Relaxed structures from a DFT study of Ru(EtCp)2 adsorbed on bare bixbyite In2O3(111)

They can include metastable forms and reference structures, such as a clean host or a free molecule. Learned potentials proposed many of the starting structures, and made any amorphous part.

A slab (C14H18In48O72Ru), relaxed in r2SCAN+rVV10 with the first 40 atoms held:
153
Lattice="14.3236 0 0 -7.1618 12.4046 0 0 0 32" pbc="T T F"
O -0.072 6.263 5
O 1.769 9.211 5
O -1.705 9.331 5
O 3.417 6.011 5.369
O -3.668 6.436 5.37
O 0.243 12.359 5.369
O 10.505 0.03 5.508
O 8.788 2.981 5.468
O 1.933 3.287 5.507
O 5.347 3.3 5.468
O 7.343 6.12 5.468
O 9.039 9.083 5.508
In -0.003 8.268 5.784
In 6.966 1.944 5.857
In 9.152 5.06 5.857
In 5.36 5.396 5.857
In -1.804 5.543 5.966
In 3.259 8.071 5.965
In -1.462 11.191 5.966
In 10.611 2.016 6.104
In 3.6 2.203 6.105
In 1.517 5.307 6.093
In 7.268 8.181 6.105
In -3.327 8.433 6.094
In 1.802 11.065 6.093
In 0.326 2.225 6.333
In -5.4 11.005 6.333
In 5.066 11.575 6.333
O 1.904 0.682 6.372
O 12.775 1.308 6.37
O 6.798 10.41 6.373
O 5.116 0.781 6.595
O 11.085 4.04 6.595
O 5.277 7.579 6.595
O -0.346 4.232 6.854
O 3.665 9.989 6.854
O -3.326 10.585 6.854
O 1.596 7.308 7.069
O -1.633 7.364 7.07
O 0.03 10.133 7.069
O 7.218 2.196 7.959
O 5.453 5.048 7.956
O 8.803 5.148 7.956
O 10.516 1.816 8.235
O 3.472 2.384 8.233
O 7.488 8.201 8.234
O 1.937 4.864 8.363
O -3.912 8.298 8.366
O 1.976 11.641 8.374
O 0.308 1.982 8.466
O -5.597 11.136 8.47
O 5.279 11.676 8.47
In 2.045 0.823 8.822
In 5.349 1.289 8.753
In 12.579 1.357 8.827
In 10.53 3.992 8.759
In 5.603 7.124 8.751
In 6.851 10.215 8.832
In 0.003 4.128 8.965
In 7.158 4.132 8.97
In -3.575 10.335 8.976
In 3.575 10.333 8.978
In 1.738 6.909 9.116
In -2.049 7.447 9.128
In 0.297 10.455 9.118
In 8.718 1.144 9.193
In 3.793 4.28 9.188
In 8.974 6.973 9.184
O -0.307 6.266 9.453
O 1.865 8.999 9.49
O -1.571 9.552 9.503
O -1.932 3.395 9.576
O 5.178 9.027 9.585
O -3.254 12.381 9.576
O 6.833 0.067 9.714
O 10.838 5.876 9.722
O 3.804 6.456 9.709
O 5.513 3.112 9.989
O 8.864 3.217 9.991
O 7.091 6.063 9.984
O 1.624 0.905 10.874
O 12.716 0.956 10.88
O 7.124 10.535 10.886
O 0.346 4.027 11.084
O -3.844 10.099 11.096
O 3.489 10.677 11.103
O 3.238 4.226 11.349
O 9.18 7.492 11.318
O 9.041 0.692 11.355
O -1.91 7.567 11.473
In -0.334 6.028 11.581
O 1.548 6.951 11.553
In 2.08 9.096 11.626
O 0.346 10.253 11.636
In -1.787 9.653 11.662
In 7.052 0.09 11.839
In -1.529 2.96 11.844
In 3.708 6.253 11.834
In -3.843 12.25 11.836
In 10.723 6.111 11.866
In 5.354 9.602 11.862
In 11.054 0.194 11.985
In 1.796 2.726 11.978
In 8.627 9.476 11.978
In 8.961 2.885 12.09
In 5.165 3.209 12.088
In 7.353 6.327 12.077
In 14.315 0.002 12.158
O -1.937 4.974 12.428
O -1.889 11.62 12.432
O 6.978 2.155 12.489
O 8.977 4.983 12.503
O 5.53 5.291 12.486
O 3.807 8.235 12.458
O 3.655 1.838 12.59
O 10.898 2.255 12.594
O 6.92 8.315 12.608
O 0.061 2.009 12.949
O -5.47 11.353 12.952
O 5.384 11.461 12.957
H 0.021 7.173 13.7
H -4.357 10.024 14.34
C -3.698 9.165 14.415
H 9.232 7.403 14.504
C -4.079 7.783 14.498
C -2.263 9.225 14.479
H 0.581 9.453 14.48
H -1.692 10.143 14.496
C -2.879 6.998 14.63
C -1.752 7.888 14.636
H -2.819 5.922 14.719
C -0.314 7.489 14.703
H 1.66 8.245 15.184
C 0.627 8.596 15.159
H -0.214 6.605 15.337
H 0.354 8.95 16.155
Ru -3.048 8.346 16.319
H 9.824 5.355 16.551
C 9.81 5.116 17.616
H 9.835 4.032 17.723
H -4.408 10.39 17.894
H -2.393 5.322 17.961
H 8.862 5.467 18.025
H 8.934 7.888 17.983
C -3.829 9.486 18.005
C -4.347 8.157 18.054
C -2.407 9.406 18.111
H -1.724 10.241 18.102
C -3.252 7.242 18.189
C -2.054 8.027 18.226
C 10.996 5.754 18.33
H -1.053 7.632 18.329
H 10.949 5.51 19.398

A slab (C14H18In48O72Ru), relaxed in r2SCAN+rVV10 with the first 40 atoms held:
153
Lattice="14.3236 0 0 -7.1618 12.4046 0 0 0 32" pbc="T T F"
O -0.072 6.263 5
O 1.769 9.211 5
O -1.705 9.331 5
O 3.417 6.011 5.369
O -3.668 6.436 5.37
O 0.243 12.359 5.369
O 10.505 0.03 5.508
O 8.788 2.981 5.468
O 1.933 3.287 5.507
O 5.347 3.3 5.468
O 7.343 6.12 5.468
O 9.039 9.083 5.508
In -0.003 8.268 5.784
In 6.966 1.944 5.857
In 9.152 5.06 5.857
In 5.36 5.396 5.857
In -1.804 5.543 5.966
In 3.259 8.071 5.965
In -1.462 11.191 5.966
In 10.611 2.016 6.104
In 3.6 2.203 6.105
In 1.517 5.307 6.093
In 7.268 8.181 6.105
In -3.327 8.433 6.094
In 1.802 11.065 6.093
In 0.326 2.225 6.333
In -5.4 11.005 6.333
In 5.066 11.575 6.333
O 1.904 0.682 6.372
O 12.775 1.308 6.37
O 6.798 10.41 6.373
O 5.116 0.781 6.595
O 11.085 4.04 6.595
O 5.277 7.579 6.595
O -0.346 4.232 6.854
O 3.665 9.989 6.854
O -3.326 10.585 6.854
O 1.596 7.308 7.069
O -1.633 7.364 7.07
O 0.03 10.133 7.069
O 7.217 2.203 7.956
O 5.452 5.051 7.959
O 8.804 5.155 7.956
O 10.518 1.816 8.234
O 3.473 2.386 8.235
O 7.488 8.202 8.233
O 1.929 4.869 8.374
O -3.92 8.291 8.363
O 1.977 11.64 8.365
O 0.307 1.99 8.47
O -5.601 11.142 8.466
O 5.279 11.681 8.47
In 2.045 0.827 8.827
In 5.351 1.286 8.76
In 12.58 1.36 8.833
In 10.527 3.987 8.751
In 5.601 7.124 8.752
In 6.849 10.218 8.822
In -0.003 4.138 8.978
In 7.158 4.136 8.97
In -3.591 10.334 8.965
In 3.574 10.33 8.976
In 1.741 6.916 9.119
In -2.051 7.441 9.117
In 0.309 10.453 9.127
In 8.711 1.142 9.184
In 3.791 4.279 9.192
In 8.969 6.976 9.188
O -0.305 6.285 9.489
O 1.892 8.986 9.501
O -1.584 9.533 9.454
O -1.936 3.403 9.585
O 5.184 9.028 9.576
O -3.258 12.376 9.576
O 6.829 0.076 9.723
O 10.848 5.879 9.709
O 3.802 6.451 9.713
O 5.514 3.116 9.991
O 8.865 3.228 9.984
O 7.098 6.071 9.989
O 1.629 0.91 10.88
O 12.72 0.964 10.886
O 7.13 10.542 10.874
O 0.338 4.041 11.103
O -3.85 10.088 11.084
O 3.504 10.681 11.095
O 9.058 0.705 11.318
O 9.201 7.484 11.349
O 3.237 4.226 11.354
O 0.344 10.271 11.478
In -0.328 6.051 11.625
O 1.543 6.974 11.627
O -1.917 7.585 11.556
In -1.775 9.676 11.581
In 2.087 9.123 11.659
In 10.72 6.064 11.835
In 3.711 6.25 11.839
In 5.364 9.604 11.837
In -3.836 12.245 11.844
In 7.09 0.061 11.869
In -1.526 2.963 11.862
In 11.051 0.192 11.977
In 1.8 2.731 11.985
In 8.622 9.482 11.978
In 8.962 2.87 12.077
In 5.177 3.199 12.089
In 7.355 6.323 12.087
In 0.002 0.003 12.159
O 3.838 8.23 12.437
O -1.888 11.593 12.428
O 6.986 2.138 12.5
O -1.937 4.986 12.458
O 8.976 4.967 12.486
O 5.536 5.282 12.488
O 3.663 1.836 12.593
O 10.9 2.251 12.608
O 6.923 8.316 12.59
O -5.456 11.344 12.949
O 0.068 2.007 12.957
O 5.401 11.461 12.953
H -1.16 8.998 13.808
H 0.581 7.263 14.24
H 3.68 11.126 14.316
C 2.603 11.015 14.407
H 9 0.722 14.504
H 2.381 8.795 14.497
C 1.9 9.764 14.486
C 1.63 12.065 14.503
C 0.497 10.031 14.663
C 0.334 11.458 14.66
C -0.594 9.013 14.755
H -0.607 11.979 14.767
C -0.105 7.597 15.026
H -0.939 6.894 15.066
H -1.323 9.323 15.507
H 0.439 7.547 15.972
Ru 1.603 10.889 16.33
H -1.725 11.007 17.094
H -0.668 8.823 17.916
H 4.05 10.468 17.855
H 10.083 0.509 17.958
C 3.001 10.678 17.988
C 2.403 11.971 18.043
H 2.085 8.638 18.119
C 1.958 9.71 18.121
C -1.808 10.647 18.122
H -2.749 10.106 18.221
C 0.995 11.799 18.21
H 7.43 0.189 18.274
C 0.708 10.396 18.264
C -0.627 9.757 18.486
H -1.861 11.52 18.774
H -0.704 9.465 19.54

A slab (C14H18In48O72Ru), relaxed in r2SCAN+rVV10 with the first 40 atoms held:
153
Lattice="14.3236 0 0 -7.1618 12.4046 0 0 0 32" pbc="T T F"
O -0.072 6.263 5
O 1.769 9.211 5
O -1.705 9.331 5
O 3.417 6.011 5.369
O -3.668 6.436 5.37
O 0.243 12.359 5.369
O 10.505 0.03 5.508
O 8.788 2.981 5.468
O 1.933 3.287 5.507
O 5.347 3.3 5.468
O 7.343 6.12 5.468
O 9.039 9.083 5.508
In -0.003 8.268 5.784
In 6.966 1.944 5.857
In 9.152 5.06 5.857
In 5.36 5.396 5.857
In -1.804 5.543 5.966
In 3.259 8.071 5.965
In -1.462 11.191 5.966
In 10.611 2.016 6.104
In 3.6 2.203 6.105
In 1.517 5.307 6.093
In 7.268 8.181 6.105
In -3.327 8.433 6.094
In 1.802 11.065 6.093
In 0.326 2.225 6.333
In -5.4 11.005 6.333
In 5.066 11.575 6.333
O 1.904 0.682 6.372
O 12.775 1.308 6.37
O 6.798 10.41 6.373
O 5.116 0.781 6.595
O 11.085 4.04 6.595
O 5.277 7.579 6.595
O -0.346 4.232 6.854
O 3.665 9.989 6.854
O -3.326 10.585 6.854
O 1.596 7.308 7.069
O -1.633 7.364 7.07
O 0.03 10.133 7.069
O 7.215 2.195 7.958
O 5.452 5.049 7.957
O 8.808 5.152 7.96
O 10.518 1.816 8.235
O 3.473 2.386 8.234
O 7.49 8.2 8.237
O 1.936 4.864 8.367
O -3.915 8.292 8.368
O 1.976 11.644 8.372
O 0.307 1.986 8.466
O -5.598 11.142 8.466
O 5.283 11.678 8.47
In 2.046 0.827 8.822
In 5.348 1.29 8.754
In 12.579 1.36 8.83
In 10.53 3.995 8.764
In 5.604 7.125 8.754
In 6.856 10.216 8.838
In 0.001 4.13 8.969
In 7.159 4.133 8.97
In -3.588 10.334 8.97
In 3.577 10.338 8.973
In 1.739 6.907 9.115
In -2.054 7.437 9.126
In 0.303 10.457 9.116
In 8.717 1.143 9.193
In 3.793 4.281 9.193
In 8.974 6.974 9.2
O -0.305 6.269 9.462
O 1.872 8.995 9.483
O -1.574 9.547 9.47
O -1.933 3.4 9.582
O 5.178 9.031 9.579
O -3.252 12.38 9.579
O 6.829 0.067 9.719
O 10.84 5.878 9.744
O 3.803 6.457 9.716
O 5.512 3.115 9.991
O 8.861 3.209 9.984
O 7.091 6.063 9.986
O 1.626 0.913 10.871
O 12.719 0.962 10.882
O 7.139 10.536 10.889
O 0.341 4.031 11.09
O -3.85 10.097 11.087
O 3.489 10.685 11.095
O 9.184 7.487 11.342
O 9.039 0.689 11.36
O 3.235 4.228 11.355
O -1.892 7.583 11.498
In -0.331 6.035 11.593
O 1.542 6.958 11.579
In 2.084 9.098 11.615
In -1.781 9.665 11.603
O 0.35 10.261 11.591
In 7.045 0.082 11.847
In 3.708 6.256 11.844
In 5.351 9.609 11.841
In -3.845 12.247 11.837
In -1.528 2.97 11.855
In 10.715 6.106 11.9
In 11.058 0.197 11.986
In 1.796 2.728 11.982
In 8.634 9.468 12.015
In 8.955 2.871 12.083
In 5.164 3.209 12.09
In 7.352 6.326 12.08
In 14.319 0.003 12.152
O 6.969 2.142 12.491
O -1.931 4.993 12.458
O 8.963 4.958 12.471
O 5.527 5.288 12.498
O 3.805 8.241 12.451
O -1.894 11.583 12.456
O 3.659 1.833 12.588
O 10.9 2.259 12.592
O 6.888 8.312 12.569
O 0.063 2.009 12.951
O -5.465 11.366 12.956
O 5.388 11.46 12.953
H -3.285 9.99 14.043
H -1.874 7.652 14.22
C -3.669 9.011 14.301
C -2.928 7.787 14.414
H 7.615 5.952 14.636
C -5.035 8.727 14.668
H 8.498 9.461 14.741
C -3.835 6.759 14.849
H 10.75 5.726 15.033
C 9.188 7.339 15.023
H 6.471 8.125 15.058
C 7.955 6.605 15.455
H -4.738 11.482 15.643
C 6.813 7.51 15.892
H 5.967 6.916 16.241
H 8.231 5.91 16.254
Ru -3.726 8.362 16.347
H 1.821 0.424 16.6
C -4.661 11.976 16.613
H 7.13 8.167 16.705
H -3.646 12.367 16.715
H -2.106 10.603 17.24
C -2.703 9.792 17.627
H -6.041 10.671 17.638
H -1.211 8.134 17.829
C -5.014 11.03 17.757
C -2.228 8.48 17.931
C -4.111 9.843 17.893
C -3.336 7.707 18.394
C -4.491 8.546 18.374
H -3.303 6.674 18.705
H 8.834 8.258 18.668
H -4.994 11.582 18.705

A slab (C14H18In48O72Ru), relaxed in r2SCAN+rVV10 with the first 40 atoms held:
153
Lattice="14.3236 0 0 -7.1618 12.4046 0 0 0 32" pbc="T T F"
O -0.072 6.263 5
O 1.769 9.211 5
O -1.705 9.331 5
O 3.417 6.011 5.369
O -3.668 6.436 5.37
O 0.243 12.359 5.369
O 10.505 0.03 5.508
O 8.788 2.981 5.468
O 1.933 3.287 5.507
O 5.347 3.3 5.468
O 7.343 6.12 5.468
O 9.039 9.083 5.508
In -0.003 8.268 5.784
In 6.966 1.944 5.857
In 9.152 5.06 5.857
In 5.36 5.396 5.857
In -1.804 5.543 5.966
In 3.259 8.071 5.965
In -1.462 11.191 5.966
In 10.611 2.016 6.104
In 3.6 2.203 6.105
In 1.517 5.307 6.093
In 7.268 8.181 6.105
In -3.327 8.433 6.094
In 1.802 11.065 6.093
In 0.326 2.225 6.333
In -5.4 11.005 6.333
In 5.066 11.575 6.333
O 1.904 0.682 6.372
O 12.775 1.308 6.37
O 6.798 10.41 6.373
O 5.116 0.781 6.595
O 11.085 4.04 6.595
O 5.277 7.579 6.595
O -0.346 4.232 6.854
O 3.665 9.989 6.854
O -3.326 10.585 6.854
O 1.596 7.308 7.069
O -1.633 7.364 7.07
O 0.03 10.133 7.069
O 7.219 2.207 7.953
O 5.458 5.05 7.956
O 8.81 5.157 7.958
O 10.52 1.816 8.234
O 3.47 2.385 8.234
O 7.491 8.202 8.233
O 1.928 4.869 8.373
O -3.919 8.294 8.366
O 1.976 11.641 8.364
O 0.309 1.988 8.47
O -5.598 11.139 8.469
O 5.279 11.679 8.469
In 5.605 7.124 8.75
In 2.044 0.824 8.832
In 5.348 1.291 8.753
In 12.582 1.358 8.832
In 10.531 3.989 8.753
In 6.85 10.219 8.824
In -0.002 4.137 8.976
In 7.161 4.137 8.969
In -3.584 10.335 8.973
In 3.572 10.329 8.976
In 1.741 6.916 9.122
In -2.05 7.444 9.116
In 0.306 10.452 9.127
In 8.713 1.143 9.18
In 3.792 4.28 9.186
In 8.972 6.978 9.191
O -0.313 6.283 9.487
O 1.891 8.988 9.498
O -1.585 9.528 9.469
O -1.933 3.399 9.583
O 5.187 9.029 9.573
O -3.256 12.377 9.581
O 6.825 0.083 9.705
O 10.854 5.883 9.716
O 3.808 6.447 9.701
O 5.514 3.118 9.986
O 8.866 3.227 9.981
O 7.102 6.072 9.991
O 1.628 0.902 10.884
O 12.729 0.953 10.884
O 7.129 10.54 10.881
O 0.343 4.036 11.099
O -3.84 10.091 11.098
O 3.501 10.682 11.093
O 9.048 0.699 11.326
O 3.24 4.222 11.35
O 9.206 7.486 11.352
O 0.34 10.294 11.455
In -0.323 6.05 11.62
O 1.553 6.963 11.59
O -1.904 7.591 11.595
In -1.76 9.674 11.611
In 2.078 9.124 11.659
In 7.063 0.073 11.838
In 10.727 6.068 11.843
In 3.72 6.246 11.824
In 5.366 9.598 11.831
In -1.519 2.963 11.853
In -3.837 12.241 11.854
In 11.056 0.193 11.971
In 1.8 2.725 11.982
In 8.626 9.482 11.983
In 8.961 2.877 12.072
In 5.172 3.201 12.084
In 7.358 6.325 12.09
In 7.157 12.401 12.168
O 3.849 8.222 12.411
O 6.981 2.141 12.485
O -1.93 4.985 12.45
O 8.98 4.97 12.489
O 5.541 5.28 12.486
O -1.884 11.594 12.451
O 3.662 1.833 12.593
O 10.906 2.26 12.575
O 6.929 8.317 12.601
O 0.067 2.004 12.956
O -5.463 11.342 12.957
O 5.377 11.451 12.966
H 8.968 0.893 13.869
H 1.914 8.085 14.131
H 3.362 10.396 14.06
C 1.53 9.079 14.315
C 2.306 10.303 14.291
C 1.452 11.379 14.719
C 0.205 9.413 14.751
C 9.032 0.406 14.852
H -0.612 8.718 14.884
C 0.157 10.819 14.989
H 10.093 0.438 15.122
H 4.484 8.564 15.113
H -0.711 11.369 15.317
H 7.165 1.297 15.498
H 6.186 8.695 15.53
C 8.2 1.218 15.834
H 8.596 2.23 15.922
C 5.187 8.567 15.949
Ru 1.678 9.903 16.299
H 5.147 7.585 16.424
H 5.032 10.654 16.463
H 8.209 0.752 16.822
C 4.869 9.682 16.939
H 2.89 7.489 17.386
C 3.477 9.649 17.491
C 2.635 8.501 17.662
H 5.574 9.634 17.779
C 2.737 10.78 17.972
H 3.097 11.798 17.978
C 1.395 8.921 18.232
C 1.456 10.334 18.424
H 0.56 8.282 18.475
H 0.678 10.953 18.843

The free adsorbate (C14H18Ru), relaxed in r2SCAN+rVV10:
33
C14H18Ru
Ru -0.469 0.645 -0.068
C -1.749 0.448 1.685
C -0.646 -0.458 1.81
C -0.709 -1.943 1.984
C -1.891 -2.604 1.287
C 0.548 0.334 1.83
C 0.186 1.71 1.716
C -1.238 1.781 1.626
H -2.791 0.173 1.641
H 0.226 -2.376 1.619
H -0.75 -2.168 3.057
H -2.84 -2.25 1.693
H -1.862 -3.687 1.412
H -1.88 -2.376 0.219
H 1.55 -0.057 1.927
H 0.864 2.549 1.705
H -1.824 2.682 1.532
C 0.308 1.534 -1.9
C 0.825 0.204 -1.773
C 2.263 -0.208 -1.737
C 3.193 0.824 -1.112
C -0.297 -0.685 -1.78
C -1.492 0.087 -1.908
C -1.117 1.462 -1.982
H 0.893 2.44 -1.927
H 2.341 -1.154 -1.195
H 2.592 -0.417 -2.764
H 2.876 1.059 -0.095
H 3.195 1.754 -1.683
H 4.219 0.456 -1.08
H -0.237 -1.761 -1.71
H -2.499 -0.299 -1.946
H -1.79 2.299 -2.083
